Relaxed surfaces of Th3K2As3S2 (I4/mmm)

Miller indices refer to the conventional cell with roughly a = 4.2 Å, c = 30.8 Å. A slab's termination, or an adsorbate's site, needn't be the most stable one. Unless it was free, the lattice is the bulk crystal's, which may come from another functional.

A (001) slab (3 As, 2 K, 2 S and 3 Th atoms), relaxed in r2SCAN+rVV10:
10
Lattice="4.277 0 0 0 4.277 0 0 0 28.4485" pbc="T T F"
K 0 0 7.828
S 2.139 2.139 8.411
Th 2.139 2.139 10.997
As 0 0 11.26
Th 0 0 14.224
As 2.139 2.139 14.224
As 0 0 17.189
Th 2.139 2.139 17.452
S 2.139 2.139 20.037
K 0 0 20.621

A (110) slab (12 As, 8 K, 8 S and 12 Th atoms), relaxed in r2SCAN+rVV10:
40
Lattice="6.0486 0 0 -3.0243 15.4796 0 0 0 24.6929" pbc="T T F"
S 3.024 5.701 7.508
S 0 9.778 7.508
K 0 6.349 7.572
K 3.024 9.131 7.572
As 3.024 0 7.826
As 0 2.894 7.845
As 3.024 12.585 7.845
Th 0 0 7.998
Th 3.024 3.151 7.951
Th 0 12.328 7.951
As 3.024 3.009 10.834
Th 0 3.25 10.843
S 0 5.848 10.759
K 3.024 6.415 10.753
K 0 9.064 10.753
S 3.024 9.631 10.759
Th 3.024 12.229 10.843
As 0 12.471 10.834
As 0 0 10.862
Th 3.024 0 10.884
Th 0 0 13.809
As 3.024 0 13.831
As 0 3.009 13.859
Th 3.024 3.25 13.85
S 3.024 5.848 13.934
K 0 6.415 13.939
K 3.024 9.064 13.939
S 0 9.631 13.934
Th 0 12.229 13.85
As 3.024 12.471 13.859
Th 3.024 0 16.695
Th 0 3.151 16.742
Th 3.024 12.328 16.742
As 3.024 2.894 16.848
As 0 12.585 16.848
As 0 0 16.867
K 3.024 6.349 17.121
K 0 9.131 17.121
S 0 5.701 17.185
S 3.024 9.778 17.185

A (112) slab (12 As, 8 K, 8 S and 12 Th atoms), relaxed in r2SCAN+rVV10:
40
Lattice="6.0486 0 0 0 15.7723 0 0 0 26.9844" pbc="T T F"
K 0 8.746 7.461
S 3.024 9.364 7.45
Th 3.024 11.697 8.504
As 0 11.936 8.48
As 3.024 14.762 9.081
Th 0 14.711 9.256
As 0 1.78 9.758
Th 3.024 1.979 9.895
S 3.024 4.562 9.941
K 0 5.105 10.289
K 3.024 7.796 10.399
S 0 8.355 10.644
Th 0 10.883 11.301
As 3.024 11.14 11.339
As 0 14.055 12.042
Th 3.024 14.06 12.07
As 3.024 1.231 12.686
Th 0 1.454 12.758
S 0 3.997 13.291
K 3.024 4.558 13.289
K 0 7.155 13.696
S 3.024 7.716 13.694
Th 3.024 10.259 14.226
As 0 10.482 14.298
Th 0 13.426 14.914
As 3.024 13.43 14.943
As 0 0.573 15.645
Th 3.024 0.83 15.684
S 3.024 3.358 16.34
K 0 3.917 16.586
K 3.024 6.608 16.695
S 0 7.151 17.044
Th 0 9.734 17.089
As 3.024 9.933 17.226
Th 3.024 12.774 17.728
As 0 12.723 17.904
Th 0 0.016 18.48
As 3.024 15.55 18.504
S 0 2.349 19.534
K 3.024 2.967 19.523

A (114) slab (12 As, 8 K, 8 S and 12 Th atoms), relaxed in r2SCAN+rVV10 with the first 18 atoms held:
40
Lattice="6.0486 0 0 3.0243 16.6194 0 0 0 28.7396" pbc="T T F"
As 6.049 8.359 11.884
S 3.024 1.006 12.258
K 6.049 1.572 12.479
As 3.024 11.116 12.961
Th 6.049 11.116 12.961
K 3.024 4.041 13.444
S 6.049 4.606 13.665
As 6.049 13.873 14.039
Th 3.024 14.116 14.134
Th 6.049 7.015 14.606
As 3.024 7.258 14.701
S 3.024 16.525 15.075
K 3.024 0.471 15.296
Th 3.024 10.015 15.778
As 6.049 10.015 15.778
K 6.049 2.94 16.261
S 3.024 3.505 16.482
As 3.024 12.772 16.856
K 3.024 6.587 7.692
S 6.049 7.174 7.78
As 3.024 9.599 9.142
Th 6.049 9.342 9.153
As 6.049 12.304 10.159
Th 3.024 12.228 10.322
K 6.049 5.282 10.473
S 3.024 5.768 10.735
As 3.024 14.985 11.235
Th 6.049 15.158 11.471
Th 3.024 8.131 11.794
Th 6.049 13 16.946
Th 3.024 5.974 17.269
As 6.049 6.147 17.504
S 6.049 15.364 18.005
K 3.024 15.849 18.267
Th 6.049 8.903 18.417
As 3.024 8.827 18.58
As 6.049 11.532 19.598
Th 3.024 11.789 19.586
S 3.024 13.957 20.96
K 6.049 14.545 21.048

A (116) slab (12 As, 8 K, 8 S and 12 Th atoms), relaxed in r2SCAN+rVV10 with the first 24 atoms held:
40
Lattice="6.0486 0 0 0 17.9426 0 0 0 29.9344" pbc="T T F"
Th 0 4.458 12.034
As 3.024 4.684 12.166
As 0 11.321 12.55
Th 3.024 11.546 12.682
K 0 0.175 13.028
S 3.024 0.698 13.335
As 0 7.238 13.663
Th 3.024 7.238 13.663
S 3.024 13.777 13.99
K 0 14.301 14.297
Th 3.024 2.929 14.643
As 0 3.154 14.775
As 3.024 9.791 15.159
Th 0 10.017 15.292
K 3.024 16.588 15.637
S 0 17.111 15.944
Th 0 5.708 16.272
As 3.024 5.708 16.272
S 0 12.248 16.599
K 3.024 12.771 16.906
Th 0 1.4 17.252
As 3.024 1.625 17.384
As 0 8.262 17.769
Th 3.024 8.488 17.901
K 0 3.576 7.76
S 3.024 4.135 7.938
Th 3.024 6.072 9.624
As 0 6.321 9.65
K 3.024 1.817 10.326
S 0 2.271 10.63
As 3.024 8.868 11.069
Th 0 8.732 11.224
Th 3.024 4.214 18.71
As 0 4.078 18.866
S 3.024 10.675 19.305
K 0 11.129 19.608
As 3.024 6.625 20.285
Th 0 6.874 20.31
S 0 8.81 21.996
K 3.024 9.37 22.175

A (321) slab (27 As, 18 K, 18 S and 27 Th atoms), relaxed in r2SCAN+rVV10 with the first 34 atoms held:
90
Lattice="15.421 0 0 2.9656 15.491 0 0 0 26.156" pbc="T T F"
Th 2.372 0.136 11.12
As 5.338 12.669 11.234
K 5.338 9.218 11.366
S 5.338 5.962 11.491
Th 5.338 3.378 11.59
As 5.338 0.159 11.713
Th 8.304 12.431 11.837
S 8.304 9.847 11.936
K 8.304 6.591 12.06
As 8.304 3.14 12.193
Th 8.304 0.182 12.306
As 11.269 12.715 12.419
K 11.269 9.263 12.551
S 11.269 6.008 12.676
Th 11.269 3.423 12.775
As 11.269 0.204 12.899
Th 14.235 12.476 13.022
S 14.235 9.892 13.121
K 14.235 6.637 13.246
As 14.235 3.185 13.378
Th 14.235 0.227 13.491
As 17.2 12.76 13.605
K 17.2 9.309 13.737
S 1.779 6.053 13.862
Th 1.779 3.469 13.961
As 1.779 0.25 14.084
Th 4.745 12.522 14.207
S 4.745 9.938 14.306
K 4.745 6.682 14.431
As 4.745 3.231 14.563
Th 4.745 0.273 14.677
As 7.71 12.805 14.79
K 7.71 9.354 14.922
S 7.71 6.098 15.047
K 3.038 8.734 7.514
S 3.019 5.524 7.565
S 5.838 9.985 7.925
As 3.153 0.013 8.184
Th 3.221 3.045 8.241
K 5.973 6.318 8.336
Th 6.17 12.511 8.485
As 6.031 2.962 8.683
K 8.871 9.188 8.806
Th 6.018 0.045 8.948
S 8.939 5.778 8.886
As 8.979 12.601 8.899
As 8.966 0.065 9.327
S 11.885 9.833 9.305
Th 8.932 3.223 9.374
K 11.876 6.445 9.533
Th 11.889 12.41 9.613
As 11.863 2.993 9.855
Th 11.865 0.094 10.102
S 14.816 5.803 10.123
K 14.788 9.2 10.102
As 14.832 12.67 10.076
S 2.384 9.9 10.341
As 14.822 0.105 10.505
Th 14.764 3.245 10.535
K 2.346 6.468 10.709
Th 17.73 12.507 10.771
As 2.377 3.133 10.996
Th 7.762 3.505 15.235
As 7.723 0.293 15.259
S 10.703 9.937 15.543
Th 10.724 12.516 15.518
Th 10.754 0.305 15.717
As 10.724 3.199 15.73
K 10.696 6.696 15.706
As 13.697 12.919 15.945
Th 13.677 3.487 16.195
K 13.615 9.444 16.309
Th 16.643 12.664 16.438
As 13.622 0.339 16.492
S 13.603 6.06 16.452
Th 1.165 0.351 16.881
As 1.159 3.257 16.917
S 16.555 10.114 16.865
K 16.553 6.741 16.966
As 4.123 12.955 17.137
Th 4.109 3.606 17.359
K 4.081 9.495 17.457
As 4.028 0.397 17.616
S 4.086 6.186 17.617
Th 7.098 12.597 17.625
Th 6.834 0.421 18.032
As 6.925 3.251 18.033
S 7.024 10.07 18.005
K 7.07 6.782 18.132
As 9.882 13.125 18.234

A (321) slab (27 As, 18 K, 18 S and 27 Th atoms), relaxed in r2SCAN+rVV10 with the first 34 atoms held:
90
Lattice="15.421 0 0 2.9656 15.491 0 0 0 26.1635" pbc="T T F"
As 5.338 12.669 11.109
K 5.338 9.218 11.241
S 5.338 5.962 11.366
Th 5.338 3.378 11.465
As 5.338 0.159 11.588
Th 8.304 12.431 11.712
S 8.304 9.847 11.811
K 8.304 6.591 11.936
As 8.304 3.14 12.068
Th 8.304 0.182 12.181
As 11.269 12.715 12.294
K 11.269 9.263 12.427
S 11.269 6.008 12.551
Th 11.269 3.423 12.65
As 11.269 0.204 12.774
Th 14.235 12.476 12.897
S 14.235 9.892 12.996
K 14.235 6.637 13.121
As 14.235 3.185 13.253
Th 14.235 0.227 13.366
As 17.2 12.76 13.48
K 17.2 9.309 13.612
S 1.779 6.053 13.737
Th 1.779 3.469 13.836
As 1.779 0.25 13.959
Th 4.745 12.522 14.082
S 4.745 9.938 14.182
K 4.745 6.682 14.306
As 4.745 3.231 14.438
Th 4.745 0.273 14.552
As 7.71 12.805 14.665
K 7.71 9.354 14.797
S 7.71 6.098 14.922
Th 7.71 3.514 15.021
S 2.858 5.325 7.353
S 5.944 9.891 7.989
Th 3.192 2.951 8.083
K 5.752 6.456 8.089
As 6.12 15.41 8.087
Th 6.174 12.4 8.353
As 6.015 2.938 8.556
K 8.899 9.141 8.69
Th 6.015 0.022 8.819
S 8.857 5.796 8.775
As 8.991 12.585 8.781
As 8.955 0.061 9.207
Th 8.904 3.252 9.234
S 11.899 9.811 9.236
K 11.849 6.445 9.38
Th 11.895 12.385 9.488
As 11.842 2.997 9.722
K 14.869 9.195 9.857
As 14.821 12.685 9.949
Th 11.855 0.102 9.97
S 14.779 5.829 10.056
As 14.799 0.125 10.38
Th 14.75 3.279 10.408
K 2.367 6.527 10.38
S 2.375 9.908 10.482
Th 17.719 12.471 10.654
As 2.369 3.123 10.87
Th 2.304 0.136 10.978
As 7.721 0.287 15.118
Th 10.731 12.57 15.354
K 10.702 6.638 15.515
Th 10.745 0.313 15.584
As 10.698 3.205 15.593
S 10.71 9.938 15.607
As 13.679 12.911 15.831
K 13.708 9.421 16.044
Th 13.656 3.482 16.064
Th 16.638 12.681 16.306
As 13.608 0.345 16.376
S 13.567 6.063 16.402
Th 1.144 0.357 16.747
As 1.144 3.26 16.795
K 16.542 6.736 16.82
S 16.572 10.135 16.798
As 4.133 12.953 17.026
Th 4.089 3.598 17.226
K 4.115 9.51 17.327
As 4.014 0.39 17.505
S 4.05 6.185 17.511
Th 7.07 12.669 17.472
Th 6.829 0.457 17.869
As 6.914 3.272 17.88
K 6.99 6.691 17.951
S 7.112 10.092 18.003
As 9.882 13.146 18.13
K 10.09 10.001 18.631
